Relaxed structures from a DFT study of interstitial H in amorphous In-Ga oxide (In:Ga = 1:5)

They can include metastable forms and reference structures, such as a clean host or a free molecule. Learned potentials proposed many of the starting structures, and made any amorphous part.

A periodic cell (Ga60HIn12O108, charge -1), relaxed in HSE06:
181
Lattice="13.0556 0 0 0 13.0556 0 0 0 13.0556" pbc="T T T"
In 7.928 7.585 0.07
O 11.416 9.48 0.241
O 9.213 11.749 0.244
O 11.63 4.858 0.378
O 9.521 6.187 0.434
Ga 11.314 6.72 0.447
Ga 0.403 4.504 0.64
In 1.934 7.681 0.66
O 0.24 2.655 0.835
Ga 4.694 9.114 0.908
O 5.705 3.323 1.027
O 8.707 3.542 0.98
O 2.019 5.52 1.001
O 3.967 0.624 1.18
Ga 4.037 2.413 1.156
Ga 5.477 5.129 1.208
O 4.114 10.853 1.156
O 7.063 5.997 1.325
O 8.633 9.093 1.311
O 6.541 12.524 1.391
O 10.265 0.688 1.689
O 12.558 11.202 1.738
Ga 1.398 11.035 1.78
Ga 8.569 5.166 1.923
O 3.59 8.067 1.951
O 1.042 9.137 2.04
Ga 12.178 9.317 1.972
Ga 4.806 12.333 2.029
O 11.454 7.527 2.102
In 8.496 12.331 2.197
O 0.16 0.555 2.368
O 2.993 3.218 2.403
O 6.104 8.464 2.595
Ga 11.626 12.637 2.593
Ga 0.252 2.416 2.717
O 0.42 4.397 2.737
Ga 2.633 5.042 2.741
O 4.494 5.605 2.677
In 9.634 2.365 2.792
H 10.062 4.08 2.817
Ga 7.774 9.154 2.946
O 10.222 11.467 3.116
Ga 4.759 7.368 3.194
O 2.026 11.758 3.303
O 7.552 10.903 3.438
O 8.293 0.937 3.547
O 9.107 6.073 3.472
Ga 10.453 7.331 3.617
O 11.674 2.434 3.705
O 7.504 3.947 3.742
O 1.477 6.746 3.683
O 4.752 11.882 3.829
O 9.344 8.779 3.944
O 12.11 9.338 3.904
Ga 0.943 0.094 4.066
O 1.432 1.917 4.161
Ga 0.197 5.573 4.159
O 4.81 2.143 4.303
Ga 3.096 2.715 4.38
In 1.111 8.669 4.355
Ga 10.503 10.184 4.392
O 12.214 12.677 4.505
O 2.799 4.577 4.598
O 11.687 6.483 4.737
Ga 6.215 11.092 4.663
Ga 6.139 3.231 4.763
Ga 8.607 4.908 4.844
Ga 3.223 11.499 4.873
O 4.223 7.234 4.965
O 2.841 9.654 5.054
Ga 8.006 0.637 5.302
Ga 11.711 3.333 5.256
O 6.009 9.437 5.281
O 9.893 3.736 5.496
O 0.107 4.39 5.626
O 1.948 12.653 5.618
O 5.479 4.691 5.727
Ga 3.823 5.595 5.813
Ga 4.396 8.886 5.822
O 6.892 12.354 5.852
O 7.404 2.279 6.024
O 10.534 10.998 6.036
Ga 11.239 12.716 6.048
O 9.685 0.713 6.115
O 8.049 5.725 6.345
Ga 11.789 7.38 6.429
O 0.379 8.197 6.355
O 10.239 8.391 6.436
O 4.254 11.55 6.526
O 2.72 2.685 6.573
O 11.548 2.423 6.839
Ga 9.659 2.46 6.85
Ga 1.422 3.953 6.897
O 2.348 5.503 7.087
Ga 6.383 5.449 7.216
O 12.674 13.013 7.249
Ga 1.346 12.362 7.292
Ga 5.692 12.61 7.297
O 5.133 1.307 7.379
O 4.672 6.332 7.569
Ga 10.327 9.98 7.607
O 11.147 6.255 7.706
In 9.059 7.039 7.737
O 4.47 9.021 7.662
Ga 6.908 2.131 7.856
O 1.884 10.739 7.914
Ga 3.44 1.726 7.958
Ga 12.664 1.685 8.074
O 7.312 0.354 8.338
O 6.196 3.834 8.252
O 7.003 6.855 8.35
In 0.833 8.972 8.295
Ga 3.738 10.638 8.267
O 8.808 2.598 8.436
O 0.681 3.165 8.447
O 1.996 0.585 8.514
O 11.884 9.471 8.478
O 10.128 11.767 8.533
Ga 3.124 6.189 8.639
Ga 5.573 7.934 8.707
O 9.169 8.993 8.718
O 5.116 11.776 8.85
O 2.347 7.791 8.996
Ga 8.613 12.568 9.305
O 11.567 1.152 9.373
O 9.274 5.702 9.387
Ga 11.225 5.787 9.501
O 4.041 2.275 9.66
Ga 5.038 3.847 9.702
O 0.178 5.757 9.682
O 6.417 9.198 9.827
O 3.51 4.869 9.873
Ga 11.32 12.378 9.922
O 11.423 3.998 10.106
In 10.07 2.41 10.175
Ga 0.229 3.884 10.216
O 4.564 7.365 10.205
Ga 8.22 9.47 10.173
O 3.57 10.179 10.179
Ga 1.335 0.382 10.329
Ga 11.599 9.055 10.283
Ga 5.881 10.923 10.254
O 7.752 11.285 10.264
O 0.111 12.095 10.316
Ga 7.953 5.17 10.498
O 0.422 8.845 10.514
O 9.656 0.295 10.673
O 11.33 7.269 10.734
Ga 3.024 8.428 10.706
O 6.402 4.088 10.893
O 0.575 1.947 10.992
O 11.052 10.69 10.973
Ga 0.325 7 11.076
O 2.899 0.057 11.238
Ga 3.975 1.525 11.392
O 8.89 3.81 11.423
O 7.274 6.607 11.379
O 2.171 6.942 11.597
Ga 5.521 7.022 11.706
O 5.732 1.344 11.838
O 8.917 8.95 11.751
O 0.898 4.447 11.857
O 5.506 11.615 11.883
In 2.904 4.925 11.961
In 3.39 11.214 12.149
O 10.787 2.28 12.327
In 12.599 11.143 12.382
O 11.797 0.002 12.543
Ga 12.582 1.68 12.517
O 3.436 2.912 12.477
In 7.114 2.862 12.548
O 3.248 9.039 12.532
Ga 9.9 0.399 12.735
O 4.652 5.776 12.735
Ga 6.557 12.957 12.665
O 8.092 1.009 12.764
Ga 10.128 3.96 12.847
O 5.954 8.419 12.832
O 13.013 7.134 12.936
O 1.495 11.279 13.027
Ga 9.659 10.02 13.053

A periodic cell (Ga60HIn12O108, charge -1), relaxed in r2SCAN:
181
Lattice="13.0556 0 0 0 13.0556 0 0 0 13.0556" pbc="T T T"
O 7.852 1.045 0.045
In 7.849 7.772 0.119
O 11.643 5.007 0.345
O 9.468 11.808 0.272
O 9.53 6.495 0.543
Ga 11.329 6.985 0.465
O 11.179 8.956 0.474
Ga 0.377 4.561 0.672
In 1.986 7.587 0.699
Ga 4.5 9.213 0.745
O 0.222 2.652 0.877
O 5.773 3.31 0.942
O 4.524 0.6 0.964
O 2.111 5.447 0.979
Ga 4.132 2.388 1.095
O 7.101 5.915 1.107
Ga 5.498 5.112 1.154
O 8.488 9.401 1.241
O 3.798 10.878 1.266
O 9.239 3.701 1.447
O 12.585 11.048 1.422
O 6.552 12.07 1.389
O 10.104 0.84 1.619
Ga 1.584 10.915 1.664
Ga 8.673 5.406 1.816
Ga 11.545 12.627 1.833
O 3.728 8.066 1.937
O 1.139 9.087 1.983
Ga 12.264 9.218 1.974
Ga 4.838 12.193 2.071
In 8.517 12.271 2.19
O 11.801 7.288 2.294
O 3.079 3.06 2.4
O 12.961 0.483 2.637
O 4.524 5.548 2.632
Ga 0.157 2.384 2.737
O 0.554 4.394 2.72
Ga 2.657 4.919 2.715
O 6.472 8.081 2.728
In 9.533 2.347 3.048
Ga 7.886 9.173 2.97
O 10.412 11.63 3.043
Ga 4.9 7.309 3.164
O 1.802 11.582 3.352
O 9.238 5.989 3.472
O 8.237 0.805 3.649
O 11.586 2.74 3.567
Ga 10.569 7.286 3.636
O 7.694 10.891 3.609
O 7.501 3.851 3.708
O 1.497 6.751 3.737
O 9.552 8.812 3.8
O 12.248 9.483 3.873
O 4.723 11.877 3.868
Ga 0.178 5.579 4.135
O 1.447 1.968 4.154
Ga 0.393 12.577 4.201
Ga 10.599 10.298 4.313
O 4.866 2.041 4.36
Ga 3.188 2.692 4.428
In 1.149 8.68 4.38
O 2.878 4.542 4.556
Ga 6.243 11.105 4.708
Ga 6.196 3.145 4.802
Ga 8.576 4.874 4.794
O 11.694 6.448 4.855
O 4.241 7.225 4.91
Ga 3.156 11.535 4.904
H 0.971 1.856 5.011
O 9.746 3.445 5.096
O 2.852 9.677 5.09
O 5.982 9.435 5.242
Ga 8.154 0.51 5.436
Ga 11.695 3.203 5.376
O 0.128 4.342 5.56
O 1.819 12.677 5.577
O 5.548 4.703 5.652
Ga 3.868 5.599 5.765
Ga 4.388 8.86 5.795
Ga 11.522 12.795 5.841
O 6.923 12.306 5.944
O 10.475 11.092 5.967
O 12.603 1.634 6.097
O 7.46 2.213 6.1
O 9.852 0.801 6.167
O 8.161 5.583 6.393
O 0.36 8.273 6.393
O 10.242 8.424 6.413
O 2.728 2.7 6.493
Ga 11.799 7.416 6.47
O 4.213 11.627 6.548
Ga 9.441 2.599 6.824
Ga 1.425 3.991 6.845
O 2.359 5.537 7.006
O 11.067 3.391 7.232
Ga 6.412 5.45 7.179
Ga 1.284 12.354 7.28
O 5.132 1.304 7.374
O 12.516 12.333 7.439
Ga 5.705 12.604 7.353
O 4.684 6.329 7.529
Ga 10.296 10.022 7.537
O 4.468 9.033 7.636
O 11.158 6.417 7.845
In 9.079 7.055 7.763
Ga 3.423 1.726 7.881
Ga 6.856 2.109 7.931
Ga 12.345 2.201 7.85
O 1.895 10.748 7.905
O 6.107 3.842 8.163
Ga 3.729 10.65 8.242
O 7.013 6.903 8.262
In 0.777 9.044 8.325
O 7.295 0.324 8.39
O 1.987 0.605 8.427
O 0.685 3.289 8.443
O 8.639 2.666 8.493
Ga 3.105 6.224 8.569
O 11.816 9.615 8.591
Ga 5.59 7.979 8.683
O 9.121 9.039 8.664
O 10.023 11.731 8.676
O 5.079 11.793 8.904
O 2.299 7.797 8.955
O 11.463 1.233 9.096
Ga 11.665 12.424 9.098
O 9.263 5.691 9.455
Ga 8.601 12.656 9.474
O 3.971 2.364 9.568
Ga 4.998 3.934 9.613
Ga 11.209 5.81 9.587
O 0.171 5.784 9.725
O 3.467 4.92 9.833
O 6.395 9.271 9.797
In 10.018 2.512 10.113
Ga 8.206 9.51 10.143
O 3.465 10.159 10.124
Ga 1.297 0.519 10.186
Ga 0.232 3.927 10.231
O 11.407 4.034 10.222
O 4.562 7.403 10.167
Ga 5.913 11 10.311
O 0.059 12.196 10.255
Ga 11.569 9.025 10.364
O 7.756 11.327 10.404
O 0.425 8.864 10.542
Ga 7.963 5.247 10.62
Ga 2.973 8.411 10.654
O 9.348 0.648 10.8
O 6.388 4.144 10.808
O 0.458 1.98 10.934
O 11.331 7.254 10.851
O 2.837 0.147 11.117
Ga 0.35 7.007 11.12
Ga 3.985 1.554 11.242
O 11.042 10.487 11.337
O 7.257 6.731 11.374
O 5.759 1.28 11.567
O 2.218 6.92 11.579
O 8.82 3.907 11.694
Ga 5.495 7.059 11.687
O 8.875 8.96 11.71
O 0.912 4.396 11.894
In 2.912 4.9 11.937
In 3.285 11.269 11.943
O 5.355 11.604 11.94
In 12.697 11.296 12.221
O 10.781 2.273 12.3
In 7.029 2.821 12.369
O 3.479 2.866 12.441
Ga 12.579 1.722 12.521
O 3.115 9.102 12.498
Ga 9.693 0.548 12.726
O 4.659 5.772 12.69
O 5.849 8.507 12.812
O 11.898 0.056 12.912
Ga 9.772 10.042 12.921
Ga 6.231 13.047 12.878
Ga 10.258 3.924 12.953
O 0.065 7.096 12.973
O 1.542 11.505 12.967

A periodic cell (Ga60HIn12O108, charge -1), relaxed in HSE06:
181
Lattice="13.0556 0 0 0 13.0556 0 0 0 13.0556" pbc="T T T"
O 7.846 1.048 0.009
In 7.862 7.763 0.106
O 11.647 5.001 0.339
O 9.475 11.803 0.281
O 9.534 6.485 0.547
Ga 11.332 6.979 0.483
O 11.163 8.942 0.505
Ga 0.38 4.562 0.667
In 1.983 7.591 0.688
Ga 4.495 9.209 0.736
O 0.219 2.657 0.88
O 5.776 3.319 0.923
O 4.536 0.604 0.971
O 2.103 5.455 0.979
Ga 4.142 2.389 1.086
Ga 5.507 5.12 1.143
O 7.105 5.928 1.124
O 8.48 9.378 1.241
O 3.822 10.879 1.244
O 12.58 11.05 1.415
O 6.563 12.093 1.387
O 9.256 3.712 1.472
O 10.094 0.833 1.616
Ga 1.558 10.912 1.657
Ga 8.674 5.412 1.827
Ga 11.539 12.628 1.834
O 3.728 8.06 1.923
O 1.136 9.086 1.956
Ga 12.273 9.209 1.974
Ga 4.847 12.186 2.063
In 8.52 12.267 2.196
O 11.801 7.282 2.306
O 3.092 3.054 2.395
O 12.947 0.488 2.644
O 4.521 5.551 2.612
Ga 0.155 2.389 2.737
O 0.562 4.4 2.721
Ga 2.668 4.899 2.697
O 6.472 8.076 2.783
In 9.547 2.341 3.045
Ga 7.89 9.163 2.971
O 10.412 11.63 3.045
Ga 4.891 7.307 3.157
O 1.799 11.586 3.336
O 9.238 5.989 3.483
O 8.26 0.806 3.647
O 11.587 2.747 3.564
Ga 10.57 7.281 3.645
O 7.683 10.885 3.594
O 7.487 3.862 3.724
O 1.484 6.774 3.768
O 9.565 8.815 3.798
O 12.264 9.492 3.869
O 4.722 11.864 3.858
Ga 0.187 5.582 4.138
O 1.444 1.975 4.15
Ga 0.395 12.573 4.194
Ga 10.612 10.298 4.31
O 4.857 2.053 4.379
Ga 3.181 2.698 4.432
In 1.133 8.678 4.417
O 2.884 4.547 4.543
Ga 6.245 11.106 4.705
Ga 6.187 3.156 4.808
Ga 8.574 4.87 4.801
O 11.7 6.452 4.859
O 4.243 7.229 4.908
Ga 3.157 11.528 4.897
H 0.965 1.859 5
O 9.742 3.436 5.088
O 2.845 9.674 5.087
O 5.978 9.456 5.277
Ga 8.15 0.518 5.43
Ga 11.698 3.203 5.37
O 0.13 4.343 5.559
O 1.814 12.659 5.568
O 5.539 4.703 5.666
Ga 3.868 5.603 5.76
Ga 4.385 8.861 5.794
Ga 11.523 12.783 5.84
O 6.913 12.321 5.931
O 10.49 11.077 5.971
O 12.605 1.643 6.09
O 7.459 2.211 6.099
O 9.85 0.792 6.16
O 8.157 5.584 6.396
O 0.344 8.269 6.414
O 10.236 8.411 6.425
O 2.719 2.697 6.496
Ga 11.788 7.405 6.481
O 4.201 11.634 6.548
Ga 9.447 2.585 6.816
Ga 1.424 3.99 6.846
O 2.378 5.52 7.01
O 11.065 3.389 7.212
Ga 6.411 5.453 7.181
Ga 1.29 12.352 7.275
Ga 5.699 12.604 7.346
O 5.131 1.301 7.396
O 12.524 12.346 7.438
O 4.688 6.335 7.53
Ga 10.303 10.009 7.54
O 4.458 9.03 7.636
Ga 12.343 2.211 7.837
In 9.072 7.054 7.769
Ga 3.422 1.729 7.884
Ga 6.865 2.107 7.927
O 11.142 6.41 7.851
O 1.89 10.744 7.901
O 6.119 3.839 8.167
O 7.009 6.918 8.246
Ga 3.725 10.646 8.24
In 0.783 9.042 8.328
O 7.298 0.323 8.389
O 1.99 0.601 8.428
O 0.675 3.294 8.44
O 8.654 2.65 8.487
Ga 3.12 6.224 8.566
O 11.821 9.604 8.592
Ga 5.591 7.989 8.682
O 9.116 9.04 8.661
O 10.034 11.732 8.683
O 5.087 11.774 8.889
O 2.296 7.784 8.954
O 11.462 1.245 9.082
Ga 11.666 12.443 9.087
O 9.254 5.7 9.467
Ga 8.608 12.659 9.467
O 3.961 2.375 9.569
Ga 5.007 3.931 9.613
Ga 11.2 5.812 9.593
O 0.154 5.774 9.74
O 3.494 4.936 9.841
O 6.398 9.28 9.798
In 10.022 2.505 10.112
Ga 8.208 9.514 10.139
O 3.44 10.165 10.12
Ga 1.293 0.523 10.186
Ga 0.218 3.925 10.235
O 11.395 4.028 10.214
O 4.567 7.423 10.172
Ga 5.925 11.01 10.303
O 0.045 12.214 10.258
Ga 11.589 9.026 10.365
O 7.763 11.331 10.389
O 0.436 8.848 10.524
Ga 7.968 5.242 10.636
Ga 2.967 8.411 10.647
O 9.365 0.644 10.794
O 6.401 4.131 10.8
O 11.333 7.261 10.839
O 0.447 1.976 10.937
O 2.827 0.152 11.123
Ga 0.346 7.004 11.12
Ga 3.971 1.561 11.242
O 7.25 6.718 11.387
O 11.071 10.464 11.367
O 5.74 1.29 11.574
O 2.214 6.92 11.582
O 8.815 3.904 11.712
Ga 5.492 7.065 11.69
O 8.868 8.974 11.712
O 0.924 4.384 11.892
In 2.912 4.906 11.933
In 3.287 11.265 11.936
O 5.351 11.617 11.922
In 12.697 11.327 12.224
O 10.776 2.275 12.308
In 7.018 2.817 12.357
O 3.478 2.873 12.441
Ga 12.571 1.732 12.525
O 3.12 9.098 12.487
Ga 9.682 0.543 12.726
O 4.663 5.763 12.678
O 5.853 8.49 12.831
Ga 6.221 -0.001 12.876
O 11.902 0.067 12.923
Ga 9.775 10.034 12.932
Ga 10.252 3.922 12.966
O 0.061 7.097 12.969
O 1.543 11.481 12.957

A periodic cell (Ga60In12O108), relaxed in r2SCAN:
180
Lattice="13.0556 0 0 0 13.0556 0 0 0 13.0556" pbc="T T T"
In 7.99 7.711 0.002
Ga 9.69 10.143 0.001
O 11.972 12.93 0.02
O 7.807 1.097 0.189
O 9.21 11.859 0.214
O 11.477 9.725 0.29
O 11.744 4.87 0.413
O 9.606 6.347 0.407
Ga 11.411 6.738 0.468
Ga 0.486 4.373 0.724
In 1.974 7.649 0.674
Ga 4.682 9.149 0.888
O 4.555 0.638 1.045
O 0.228 2.49 0.964
O 5.854 3.4 0.977
O 2.076 5.496 1.008
Ga 4.216 2.45 1.124
Ga 5.572 5.198 1.209
O 7.151 6.098 1.302
O 8.637 9.225 1.273
O 3.875 10.828 1.281
O 9.261 3.702 1.442
O 6.519 12.053 1.471
O 10.103 0.799 1.683
Ga 8.731 5.407 1.84
Ga 1.722 10.913 1.767
O 3.658 8.034 1.94
Ga 12.296 9.405 2.008
O 12.883 11.207 2.003
Ga 11.601 12.601 1.967
O 11.546 7.607 2.091
O 1.167 9.081 2.118
Ga 4.787 12.199 2.165
In 8.47 12.36 2.241
O 3.171 3.22 2.364
O 6.146 8.537 2.632
O 0.547 4.33 2.743
Ga 2.701 5.045 2.749
O 4.587 5.614 2.696
Ga 0.1 2.436 2.858
Ga 7.831 9.204 2.937
O 10.36 11.5 2.919
O 12.678 0.56 3.074
In 9.514 2.369 3.066
Ga 4.823 7.391 3.21
O 2.322 11.997 3.162
O 9.354 5.999 3.475
O 11.512 2.862 3.637
O 7.749 10.902 3.646
O 8.217 0.857 3.711
O 7.561 3.892 3.706
O 1.476 6.628 3.727
Ga 10.623 7.41 3.671
O 9.412 8.798 3.886
Ga 1.112 0.093 3.984
O 1.557 1.878 3.999
O 12.097 9.299 3.956
O 4.824 11.838 3.961
Ga 0.208 5.409 4.234
O 4.88 2.1 4.321
Ga 3.18 2.712 4.342
Ga 10.509 10.29 4.285
In 1.131 8.563 4.387
O 2.842 4.543 4.583
Ga 6.179 3.241 4.771
Ga 8.645 4.904 4.803
O 11.771 6.442 4.788
Ga 6.311 11.042 4.762
O 4.182 7.243 4.949
O 2.852 9.655 5.021
Ga 3.229 11.493 4.954
O 9.718 3.436 5.24
O 6.02 9.4 5.381
Ga 7.94 0.634 5.481
Ga 11.628 2.997 5.496
O 0.078 4.145 5.626
O 5.532 4.778 5.621
O 1.648 12.409 5.583
Ga 3.82 5.593 5.804
Ga 4.375 8.864 5.845
O 10.465 11.093 5.952
O 6.889 12.295 6
O 7.323 2.324 6.131
O 12.219 1.262 6.257
O 9.529 0.87 6.4
O 8.149 5.551 6.41
O 0.412 8.16 6.388
O 10.234 8.314 6.356
O 2.697 2.639 6.519
Ga 11.828 7.342 6.466
O 4.153 11.633 6.616
Ga 10.945 12.779 6.738
Ga 1.399 3.885 6.914
Ga 9.324 2.721 6.953
O 2.295 5.466 7.052
Ga 6.367 5.465 7.175
Ga 1.175 12.285 7.341
O 5.073 1.281 7.394
O 11.054 3.278 7.386
Ga 10.294 9.895 7.433
Ga 5.667 12.593 7.399
O 4.626 6.322 7.532
O 4.432 9.026 7.689
O 12.451 12.11 7.684
O 11.161 6.316 7.807
In 9.077 6.991 7.758
Ga 3.374 1.688 7.918
O 1.885 10.699 7.91
Ga 12.296 2.04 7.993
Ga 6.748 2.144 7.965
O 6.002 3.871 8.161
O 6.993 6.915 8.237
In 0.799 8.998 8.311
Ga 3.698 10.643 8.314
O 7.223 0.376 8.42
O 11.805 9.436 8.418
O 10.001 11.907 8.407
O 1.955 0.536 8.458
O 0.635 3.169 8.508
O 8.524 2.748 8.603
Ga 3.067 6.186 8.587
Ga 5.597 7.998 8.713
O 9.173 9.004 8.668
O 5.086 11.751 8.944
O 2.276 7.751 9.021
O 11.424 1.039 9.235
O 9.27 5.641 9.435
Ga 11.649 12.131 9.444
Ga 8.586 12.711 9.413
O 3.943 2.335 9.607
Ga 11.217 5.745 9.573
Ga 4.949 3.923 9.651
O 0.147 5.711 9.788
O 3.436 4.92 9.886
O 6.44 9.249 9.864
In 10.008 2.456 10.14
Ga 8.262 9.526 10.14
O 4.594 7.38 10.191
Ga 11.475 9.023 10.222
O 3.432 10.14 10.166
Ga 1.36 0.478 10.269
Ga 0.223 3.851 10.322
O 11.387 3.989 10.335
Ga 5.966 11.007 10.348
O 7.813 11.326 10.318
O 0.221 12.132 10.397
O 0.328 8.903 10.507
Ga 7.972 5.167 10.586
Ga 3.028 8.382 10.694
O 9.224 0.656 10.841
O 6.385 4.118 10.803
O 11.295 7.26 10.768
O 11.093 10.776 10.764
O 0.437 1.904 11.017
Ga 0.309 7.063 11.077
O 2.881 0.119 11.236
Ga 4.009 1.542 11.295
O 7.301 6.675 11.355
O 5.781 1.257 11.614
O 2.159 6.937 11.6
O 8.838 3.851 11.696
Ga 5.545 7.097 11.71
O 9.059 9.035 11.699
O 0.974 4.316 11.954
In 2.943 4.943 11.995
In 3.325 11.192 12.03
O 5.402 11.594 11.973
In 12.686 11.109 12.211
O 10.783 2.158 12.373
In 7.018 2.818 12.378
O 3.571 2.91 12.461
O 3.295 9.011 12.532
Ga 12.574 1.556 12.6
O 4.707 5.824 12.74
Ga 9.588 0.575 12.784
O 5.992 8.506 12.827
Ga 10.286 3.866 12.945
O 13.043 7.268 12.925
O 1.523 11.231 13.008
Ga 6.209 13.044 12.967
